Relaxed structures from a DFT study of Hf(NEtMe)4 adsorbed on hydroxylated monoclinic HfO2(-111), with 2.3 terminal OH and 2.3 bridging OH per nm²

They can include metastable forms and reference structures, such as a clean host or a free molecule. Learned potentials proposed many of the starting structures, and made any amorphous part.

A slab (C12H44Hf37N4O78), relaxed in r2SCAN+rVV10 with the first 45 atoms held:
175
Lattice="11.8704 0 0 -4.9449 11.0328 0 0 0 35" pbc="T T F"
H 5.751 0.775 5.004
H 0.148 4.439 5
H 6.411 8.122 5.001
O 6.536 0.742 5.556
O 0.933 4.409 5.553
O 7.196 8.091 5.554
H 7.313 2.317 5.789
H 1.708 5.995 5.787
H -3.897 9.674 5.787
O 7.827 3.063 6.194
O 2.221 6.74 6.193
O -3.384 10.418 6.194
O 10.59 0.437 6.717
O 4.985 4.115 6.717
O -0.62 7.793 6.717
O 4.18 0.523 6.891
O -1.425 4.201 6.891
O 4.84 7.878 6.891
O 1.743 1.992 7.309
Hf 9.5 2.307 7.263
O 8.008 5.67 7.308
Hf 3.895 5.984 7.263
O 2.403 9.348 7.307
Hf -1.71 9.662 7.263
Hf 6.26 0.164 7.485
O 8.253 0.694 7.528
Hf 3.756 2.563 7.468
Hf 0.655 3.841 7.484
O 2.648 4.372 7.528
Hf -1.849 6.241 7.467
Hf 6.92 7.519 7.484
O -2.957 8.05 7.527
Hf 4.416 9.918 7.467
Hf 0.508 0.409 7.787
Hf 6.774 4.087 7.787
Hf 1.168 7.764 7.787
O 5.817 2.115 8.188
O 0.213 5.793 8.187
O 6.478 9.47 8.187
O -0.555 2.245 8.378
O 5.71 5.923 8.378
O 0.104 9.6 8.378
O 8.502 3.201 8.729
O 2.897 6.879 8.728
O -2.708 10.556 8.728
O 3.7 2.762 9.428
O -1.903 6.466 9.442
O 4.367 10.127 9.428
O 6.606 0.138 9.793
O 1.009 3.833 9.787
O 7.294 7.516 9.806
O 0.205 0.291 9.944
O 6.472 3.983 9.937
O 0.862 7.664 9.953
Hf 5.495 1.972 10.285
Hf -0.132 5.675 10.326
Hf 6.162 9.326 10.284
Hf -0.268 2.284 10.529
Hf 6.002 5.971 10.532
O 4.225 0.411 10.618
O -1.394 4.085 10.567
O 4.879 7.77 10.563
Hf 0.378 9.637 10.625
O 9.634 1.665 10.693
Hf 8.513 3.485 10.746
O 4.028 5.368 10.681
Hf 2.902 7.183 10.747
O -1.591 9.033 10.699
Hf -2.683 10.848 10.747
Hf 8.354 0.111 10.967
Hf 2.759 3.813 10.956
Hf -2.808 7.449 11.035
O 1.785 1.789 11.329
O 8.035 5.47 11.351
O 2.417 9.162 11.357
O 7.224 1.941 11.495
O 1.632 5.641 11.506
O -3.971 9.319 11.546
O 4.559 2.999 11.825
O 5.176 10.274 11.841
O -1.071 6.625 11.907
O -0.245 2.635 12.538
O 6.013 6.32 12.562
O 0.323 9.866 12.673
O 8.817 3.478 12.885
O 3.233 7.206 12.904
O 2.439 3.699 13.035
O -2.338 10.879 12.97
O 8.036 0 13.069
O -3.159 7.376 13.152
Hf 1.484 1.717 13.443
Hf 7.738 5.35 13.461
Hf 2.103 9.04 13.482
Hf -3.602 9.359 13.722
O 0.195 0.163 13.759
Hf 7.601 1.927 13.789
Hf 4.51 3.25 13.771
Hf 1.999 5.613 13.778
Hf 5.135 10.579 13.78
O 5.599 1.413 13.857
O 6.519 3.777 13.928
O 0.016 5.057 13.862
Hf -1.257 3.458 14.03
Hf -1.118 6.839 14.014
O 0.923 7.439 13.978
O 6.324 8.798 13.951
Hf 5.019 7.163 14.054
Hf -0.629 10.92 14.3
O 9.696 1.555 14.396
O 4.097 5.276 14.397
O 3.259 1.765 14.489
O 9.482 5.263 14.487
O -1.633 8.861 14.648
O 3.93 9.013 14.553
O 0.45 2.658 15.079
O 6.713 6.306 15.073
O 1.213 10.093 15.079
H 0.98 3.401 15.468
H 1.739 10.817 15.493
O 1.832 4.94 15.714
H 7.26 6.812 15.723
O 7.426 1.424 15.755
O -3.564 9.904 15.765
H 2.687 4.87 16.15
H -4.273 10.435 16.133
H 8.272 1.396 16.209
H 6.313 8.832 16.242
H 2.042 1.017 16.305
H 1.166 7.223 16.302
H -1.423 3.756 16.442
N -0.946 6.88 16.39
H 0.242 8.677 16.429
N -1.153 10.884 16.625
H 9.038 4.795 16.754
C 0.27 7.631 16.771
Hf -2.136 8.741 16.873
C 2.837 0.921 17.036
H 3.366 1.883 17.01
H 5.478 1.074 17.09
C -1.846 4.521 17.11
H 0.128 5.296 17.241
H 5.754 7.45 17.156
C 6.444 8.311 17.19
C -0.891 5.693 17.299
N 7.82 7.796 17.277
H 0.803 10.39 17.342
C 5.002 0.144 17.425
H 7.27 5.796 17.738
H 0.42 7.599 17.849
H 9.92 4.005 18.068
H 4.916 9.491 18.137
C 7.796 6.65 18.188
H -1.017 6.072 18.323
C 5.962 9.225 18.316
C 2.192 0.763 18.407
H 8.803 6.337 18.447
H 6.539 10.151 18.367
H 4.759 0.255 18.483
H -3.391 10.911 18.46
H 1.562 1.635 18.601
N -1.678 8.766 18.929
H 0.411 9.165 18.957
H 7.282 6.88 19.13
H 2.914 0.681 19.22
H 6.014 8.745 19.294
H -3.694 8.755 19.465
C -0.406 8.922 19.626
C -2.726 8.823 19.951
H -0.121 8.013 20.174
H -0.466 9.734 20.368
H -2.701 9.81 20.445
H -2.517 6.759 20.617
C -2.633 7.757 21.044
H 8.325 7.766 21.645
H -1.796 7.933 21.721

A slab (C12H44Hf37N4O78), relaxed in r2SCAN+rVV10 with the first 45 atoms held:
175
Lattice="11.8704 0 0 -4.9449 11.0328 0 0 0 35" pbc="T T F"
H 5.751 0.775 5.004
H 0.148 4.439 5
H 6.411 8.122 5.001
O 6.536 0.742 5.556
O 0.933 4.409 5.553
O 7.196 8.091 5.554
H 7.313 2.317 5.789
H 1.708 5.995 5.787
H -3.897 9.674 5.787
O 7.827 3.063 6.194
O 2.221 6.74 6.193
O -3.384 10.418 6.194
O 10.59 0.437 6.717
O 4.985 4.115 6.717
O -0.62 7.793 6.717
O 4.18 0.523 6.891
O -1.425 4.201 6.891
O 4.84 7.878 6.891
O 1.743 1.992 7.309
Hf 9.5 2.307 7.263
O 8.008 5.67 7.308
Hf 3.895 5.984 7.263
O 2.403 9.348 7.307
Hf -1.71 9.662 7.263
Hf 6.26 0.164 7.485
O 8.253 0.694 7.528
Hf 3.756 2.563 7.468
Hf 0.655 3.841 7.484
O 2.648 4.372 7.528
Hf -1.849 6.241 7.467
Hf 6.92 7.519 7.484
O -2.957 8.05 7.527
Hf 4.416 9.918 7.467
Hf 0.508 0.409 7.787
Hf 6.774 4.087 7.787
Hf 1.168 7.764 7.787
O 5.817 2.115 8.188
O 0.213 5.793 8.187
O 6.478 9.47 8.187
O -0.555 2.245 8.378
O 5.71 5.923 8.378
O 0.104 9.6 8.378
O 8.502 3.201 8.729
O 2.897 6.879 8.728
O -2.708 10.556 8.728
O 3.696 2.768 9.433
O -1.903 6.443 9.434
O 4.359 10.11 9.436
O 6.613 0.141 9.783
O 1.009 3.829 9.787
O 7.271 7.516 9.807
O 0.208 0.295 9.94
O 6.466 3.981 9.946
O 0.864 7.652 9.938
Hf 5.492 1.982 10.292
Hf -0.111 5.655 10.297
Hf 6.146 9.334 10.301
Hf -0.268 2.277 10.544
Hf 0.389 9.63 10.538
O 4.223 0.415 10.607
O -1.378 4.088 10.619
Hf 5.989 5.966 10.605
O 4.883 7.77 10.628
O 9.627 1.672 10.658
Hf 8.511 3.482 10.736
O 4.021 5.358 10.687
O -1.595 9.041 10.669
Hf -2.695 10.862 10.744
Hf 2.914 7.167 10.762
Hf 8.362 0.117 10.981
Hf 2.756 3.795 10.983
Hf -2.842 7.47 10.98
O 1.77 1.8 11.348
O 8.05 5.466 11.326
O 2.422 9.141 11.355
O 7.23 1.945 11.487
O 1.636 5.631 11.511
O -3.976 9.315 11.539
O 4.548 3.004 11.845
O -1.048 6.69 11.843
O 5.22 10.359 11.858
O -0.286 2.514 12.573
O 5.997 6.221 12.638
O 0.355 9.883 12.571
O 8.794 3.48 12.889
O -2.402 10.894 12.905
O 3.21 7.195 12.97
O 2.421 3.652 13.08
O -3.178 7.336 13.076
O 3.071 11.031 13.059
Hf 7.732 5.304 13.431
Hf 1.468 1.689 13.509
Hf 2.104 9.026 13.485
O 5.588 1.385 13.736
O -0.002 5.061 13.719
Hf -3.62 9.293 13.736
Hf 7.583 1.913 13.795
Hf 4.486 3.214 13.809
Hf 1.994 5.596 13.803
Hf -1.113 6.871 13.814
O 6.269 8.733 13.828
Hf 5.145 10.594 13.826
O 0.263 0.082 14.006
Hf -1.263 3.469 14.031
O 6.509 3.753 14.009
O 0.894 7.441 14.014
Hf -0.606 10.832 14.036
Hf 4.971 7.21 14.242
O 9.653 1.569 14.407
O 4.066 5.215 14.414
O -1.592 8.947 14.413
O -2.34 5.304 14.468
O 3.886 9.078 14.477
O 3.258 1.664 14.58
O 0.407 2.702 15.089
O 6.883 6.322 15.114
H 7.446 7.144 15.103
O 1.063 10.06 15.097
H 0.92 3.466 15.485
H 1.583 10.806 15.496
O 7.297 1.327 15.732
O 1.657 4.943 15.713
O -3.818 8.536 15.776
H 6.142 9.888 15.909
H -2.877 8.498 15.997
H -0.877 6.659 16.232
H 8.088 1.31 16.277
H 2.425 4.895 16.287
H 6.25 4.232 16.401
H 9.911 0.002 16.64
N 5.027 7.614 16.58
H 2.99 6.979 16.675
H 3.589 9.154 16.724
H -1.568 4.557 16.76
H 4.197 5.673 16.805
C 5.52 10.101 16.782
C 3.98 6.703 17.079
H -1.556 8.053 17.119
C 4.595 8.937 17.1
H 8.617 4.24 17.161
C -1.446 6.966 17.15
N -2.682 6.257 17.303
Hf 7.167 6.913 17.378
C 6.077 4.056 17.466
C 9.485 4.835 17.457
H 5.019 3.771 17.583
H 6.257 10.279 17.567
H 6.673 3.176 17.75
H -0.721 6.76 17.952
H 3.889 6.751 18.172
H 4.493 8.861 18.189
H -2.942 9.213 18.233
N 6.439 5.22 18.252
H 10.12 3.361 18.916
C -1.958 4.434 18.866
N 7.251 8.198 18.954
H -1.052 4.959 19.174
C -3.474 9.068 19.18
H -3.826 10.071 19.473
H 9.123 4.671 19.579
C 6.374 4.946 19.682
H 4.449 3.922 19.753
H 5.402 7.678 19.803
H 6.958 4.036 19.897
H -2.136 7.553 19.925
C 6.245 8.348 19.983
H 5.853 9.377 20.023
H 4.358 5.649 20.106
C 4.965 4.752 20.239
H 6.867 5.761 20.218
C -2.497 8.539 20.225
H -1.64 9.209 20.332
H 6.634 8.111 20.983
H -2.971 8.445 21.203
H 5.011 4.531 21.307

The free adsorbate (C12H32HfN4), relaxed in r2SCAN+rVV10:
49
C12H32HfN4
Hf 0.368 -0.052 -0.001
C -0.068 0.121 4.045
C 0.732 0.66 2.863
N 1.101 -0.343 1.873
C 2.071 -1.302 2.352
H -0.99 -0.351 3.701
H 0.503 -0.619 4.609
H -0.33 0.929 4.731
H 1.637 1.166 3.24
H 0.137 1.438 2.363
H 2.406 -1.938 1.531
H 2.959 -0.802 2.77
H 1.671 -1.959 3.136
C -3.436 0.253 -1.346
C -2.185 -0.622 -1.359
N -1.538 -0.77 -0.065
C -2.311 -1.539 0.884
H -3.21 1.239 -0.934
H -4.222 -0.194 -0.735
H -3.832 0.379 -2.356
H -2.443 -1.613 -1.769
H -1.458 -0.192 -2.066
H -3.229 -1.029 1.203
H -1.715 -1.732 1.777
H -2.61 -2.512 0.462
C -1.24 3.715 -0.371
C -0.454 2.751 -1.256
N 0.485 1.913 -0.534
C 1.664 2.631 -0.08
H -0.582 4.415 0.146
H -1.805 3.16 0.381
H -1.944 4.302 -0.966
H -1.161 2.106 -1.788
H 0.081 3.322 -2.032
H 2.359 1.947 0.421
H 1.435 3.43 0.638
H 2.206 3.086 -0.923
C 0.699 -3.202 -2.472
C 1.346 -2.597 -1.229
N 1.511 -1.153 -1.274
C 2.481 -0.707 -2.251
H 1.31 -3.039 -3.36
H -0.28 -2.751 -2.644
H 0.568 -4.28 -2.353
H 2.323 -3.079 -1.055
H 0.727 -2.85 -0.357
H 2.171 -0.903 -3.286
H 3.454 -1.2 -2.103
H 2.635 0.37 -2.16
